Relaxed structures: Ag(111) on TiO2-ended SrTiO3(001) (cubic perovskite structure)

The metal film is strained to fit the substrate, and the learned potential PET-MAD placed it. DFT then relaxed the substrate's upper half and the film's two nearest planes, with the rest of the film rigid.

The substrate's slab alone (54 O, 18 Sr and 18 Ti atoms), relaxed in r2SCAN+rVV10:
90
Lattice="3.8971 7.7941 0 -7.7941 7.7941 0 0 0 30.3957" pbc="T T F"
O -1.949 1.948 5.5
O -5.846 5.846 5.5
O -1.949 5.846 5.5
O 1.948 5.846 5.5
O -5.846 9.743 5.5
O -1.949 9.743 5.5
Sr 0.001 0.001 5.688
Sr -3.896 3.898 5.688
Sr 0.001 3.898 5.688
Sr -3.896 7.795 5.688
Sr 0.001 7.795 5.688
Sr -3.896 11.692 5.688
Ti -1.947 1.949 7.401
O 0 1.949 7.447
O -1.947 3.897 7.447
Ti -5.844 5.846 7.401
O -3.897 5.846 7.447
Ti -1.947 5.846 7.401
O 0 5.846 7.447
Ti 1.95 5.846 7.401
O -5.844 7.794 7.447
O -1.947 7.794 7.447
O 1.95 7.794 7.447
Ti -5.844 9.743 7.401
O -3.897 9.743 7.447
Ti -1.947 9.743 7.401
O 0 9.743 7.447
O -5.844 11.691 7.447
O -1.947 11.691 7.447
O -3.897 13.64 7.447
Sr 0 0 9.417
O -1.949 1.948 9.417
Sr -3.897 3.897 9.417
Sr 0 3.897 9.417
O -5.846 5.846 9.417
O -1.949 5.846 9.417
O 1.949 5.846 9.417
Sr -3.897 7.794 9.417
Sr 0 7.794 9.417
O -5.846 9.743 9.417
O -1.949 9.743 9.417
Sr -3.897 11.691 9.417
Ti -1.924 1.961 11.331
Ti -5.822 5.858 11.331
Ti -1.924 5.858 11.33
Ti 1.972 5.858 11.331
O -5.861 7.787 11.35
Ti -5.822 9.755 11.331
Ti -1.924 9.755 11.33
O -0.012 1.938 11.354
O -1.964 3.89 11.351
O 1.932 3.89 11.351
O -3.909 5.835 11.353
O -0.012 5.836 11.352
O -1.965 7.787 11.35
O 1.933 7.787 11.351
O -3.909 9.733 11.353
O -0.012 9.732 11.353
O -1.964 11.684 11.351
O -3.909 13.629 11.354
O -1.962 5.838 13.315
O 1.932 5.835 13.315
O -5.859 9.731 13.315
O -1.963 9.732 13.316
O 1.932 9.733 13.315
O -1.963 13.631 13.315
Sr -3.875 3.908 13.425
Sr 0.021 3.908 13.426
Sr -7.773 7.806 13.425
Sr -3.877 7.806 13.422
Sr 0.022 7.806 13.422
Sr -3.876 11.702 13.425
Ti -5.794 5.873 15.149
Ti -1.897 5.88 15.149
O -0.046 1.922 15.244
Ti -1.894 1.98 15.152
O -1.988 3.871 15.235
O 1.907 3.867 15.236
O -3.94 5.82 15.244
O -0.044 5.821 15.247
Ti 2 5.875 15.151
O -5.885 7.766 15.238
O -1.989 7.767 15.238
O 1.905 7.769 15.237
O -3.941 9.719 15.247
O -0.047 9.72 15.248
Ti -5.791 9.772 15.152
Ti -1.894 9.773 15.152
O -1.99 11.666 15.232
O -3.943 13.616 15.244

The substrate's slab alone (54 O, 18 Sr and 18 Ti atoms), relaxed in r2SCAN+rVV10:
90
Lattice="3.8971 7.7941 0 -7.7941 7.7941 0 0 0 30.3957" pbc="T T F"
O -1.949 1.948 5.5
O -5.846 5.846 5.5
O -1.949 5.846 5.5
O 1.948 5.846 5.5
O -5.846 9.743 5.5
O -1.949 9.743 5.5
Sr 0.001 0.001 5.688
Sr -3.896 3.898 5.688
Sr 0.001 3.898 5.688
Sr -3.896 7.795 5.688
Sr 0.001 7.795 5.688
Sr -3.896 11.692 5.688
Ti -1.947 1.949 7.401
O 0 1.949 7.447
O -1.947 3.897 7.447
Ti -5.844 5.846 7.401
O -3.897 5.846 7.447
Ti -1.947 5.846 7.401
O 0 5.846 7.447
Ti 1.95 5.846 7.401
O -5.844 7.794 7.447
O -1.947 7.794 7.447
O 1.95 7.794 7.447
Ti -5.844 9.743 7.401
O -3.897 9.743 7.447
Ti -1.947 9.743 7.401
O 0 9.743 7.447
O -5.844 11.691 7.447
O -1.947 11.691 7.447
O -3.897 13.64 7.447
Sr 0 0 9.417
O -1.949 1.948 9.417
Sr -3.897 3.897 9.417
Sr 0 3.897 9.417
O -5.846 5.846 9.417
O -1.949 5.846 9.417
O 1.949 5.846 9.417
Sr -3.897 7.794 9.417
Sr 0 7.794 9.417
O -5.846 9.743 9.417
O -1.949 9.743 9.417
Sr -3.897 11.691 9.417
Ti -1.934 1.936 11.334
Ti -5.831 5.833 11.334
Ti -1.934 5.833 11.334
Ti 1.963 5.833 11.334
Ti -5.831 9.73 11.334
Ti -1.934 9.73 11.334
O -0.007 1.956 11.353
O -1.958 3.903 11.353
O 1.939 3.903 11.353
O -3.904 5.853 11.353
O -0.007 5.853 11.353
O -5.855 7.8 11.353
O -1.958 7.8 11.353
O 1.939 7.8 11.353
O -3.904 9.75 11.353
O -0.007 9.75 11.353
O -1.958 11.697 11.353
O -3.904 13.647 11.353
O -1.961 1.96 13.315
O -5.858 5.858 13.315
O -1.961 5.857 13.315
O 1.936 5.858 13.315
O -5.858 9.755 13.315
O -1.961 9.755 13.315
Sr -3.879 3.88 13.422
Sr 0.018 3.88 13.422
Sr -7.776 7.777 13.422
Sr -3.879 7.777 13.422
Sr 0.018 7.777 13.422
Sr -3.879 11.674 13.422
Ti -1.9 1.9 15.153
O -0.041 1.986 15.243
O -1.986 3.938 15.243
O 1.911 3.938 15.243
Ti -5.797 5.797 15.153
Ti -1.9 5.797 15.153
Ti 1.997 5.797 15.153
O -3.938 5.883 15.243
O -0.041 5.883 15.243
O -5.883 7.835 15.243
O -1.986 7.835 15.243
O 1.911 7.835 15.243
Ti -5.797 9.694 15.153
Ti -1.9 9.694 15.153
O -3.938 9.78 15.243
O -0.041 9.78 15.243
O -1.986 11.732 15.243
O -3.938 13.677 15.243

The strained film alone (48 Ag atoms), relaxed in r2SCAN+rVV10:
48
Lattice="3.8971 7.7941 0 -7.7941 7.7941 0 0 0 30.3957" pbc="T T F"
Ag 0.066 0.356 17.701
Ag -1.557 2.954 17.701
Ag 1.365 2.954 17.701
Ag -3.181 5.552 17.701
Ag -0.258 5.552 17.701
Ag 2.664 5.552 17.701
Ag -4.805 8.15 17.701
Ag -1.882 8.15 17.701
Ag 1.041 8.15 17.701
Ag -3.506 10.748 17.701
Ag -0.583 10.748 17.701
Ag -2.207 13.346 17.701
Ag -0.12 2.047 19.986
Ag -1.743 4.645 19.986
Ag 1.179 4.645 19.986
Ag -6.29 7.243 19.986
Ag -3.367 7.243 19.986
Ag -0.444 7.243 19.986
Ag 2.478 7.243 19.986
Ag -4.991 9.841 19.986
Ag -2.068 9.841 19.986
Ag 0.855 9.841 19.986
Ag -3.692 12.439 19.986
Ag -0.769 12.439 19.986
Ag -3.221 3.731 22.265
Ag -0.298 3.731 22.265
Ag -4.845 6.329 22.265
Ag -1.922 6.329 22.265
Ag 1.001 6.329 22.265
Ag -6.469 8.927 22.265
Ag -3.546 8.927 22.265
Ag -0.623 8.927 22.265
Ag 2.3 8.927 22.265
Ag -5.17 11.525 22.265
Ag -2.247 11.525 22.265
Ag -3.87 14.123 22.265
Ag -0.082 0.267 24.618
Ag -1.705 2.865 24.618
Ag 1.217 2.865 24.618
Ag -3.329 5.463 24.618
Ag -0.406 5.463 24.618
Ag 2.516 5.463 24.618
Ag -4.953 8.061 24.618
Ag -2.03 8.061 24.618
Ag 0.893 8.061 24.618
Ag -3.654 10.659 24.618
Ag -0.731 10.659 24.618
Ag -2.355 13.257 24.618
